Relaxed structures: Ca3PSb

Biaxial strain was applied to Ca3PSb in the (010) plane. Positive strain is tensile. Indices refer to the conventional cell of the ordered crystal (Pmm2). The atoms and the rest of the lattice relaxed, so that the only stress is the imposed one.

Ca3PSb (Pmm2), -0.75% biaxial strain in the (010) plane, relaxed in PBEsol (VASP):
{"group": "Pmm2", "cell": {"a": 4.532, "b": 5.276, "c": 6.968}, "sites": [["Ca", "1a", 0, 0, 0.2022], ["Ca", "1d", 0.5, 0.5, 0.1029], ["Ca", "1d", 0.5, 0.5, 0.6078], ["P", "1b", 0, 0.5, 0.3512], ["Sb", "1c", 0.5, 0, 0.8798]]}

Ca3PSb (Pmm2), -1.5% biaxial strain in the (010) plane, relaxed in PBEsol (VASP):
{"group": "Pmm2", "cell": {"a": 4.498, "b": 5.299, "c": 6.915}, "sites": [["Ca", "1a", 0, 0, 0.2059], ["Ca", "1d", 0.5, 0.5, 0.1007], ["Ca", "1d", 0.5, 0.5, 0.6079], ["P", "1b", 0, 0.5, 0.3508], ["Sb", "1c", 0.5, 0, 0.8786]]}

Ca3PSb (Pmm2), -2.25% biaxial strain in the (010) plane, relaxed in PBEsol (VASP):
{"group": "Pmm2", "cell": {"a": 4.464, "b": 5.322, "c": 6.863}, "sites": [["Ca", "1a", 0, 0, 0.21], ["Ca", "1d", 0.5, 0.5, 0.0984], ["Ca", "1d", 0.5, 0.5, 0.6079], ["P", "1b", 0, 0.5, 0.3503], ["Sb", "1c", 0.5, 0, 0.8773]]}

Ca3PSb (Pmm2), -2.25% biaxial strain in the (010) plane, other dimensions held, relaxed in PBEsol (VASP):
{"group": "Pmm2", "cell": {"a": 4.464, "b": 5.253, "c": 6.863}, "sites": [["Ca", "1a", 0, 0, 0.2073], ["Ca", "1d", 0.5, 0.5, 0.1], ["Ca", "1d", 0.5, 0.5, 0.6086], ["P", "1b", 0, 0.5, 0.3518], ["Sb", "1c", 0.5, 0, 0.8761]]}
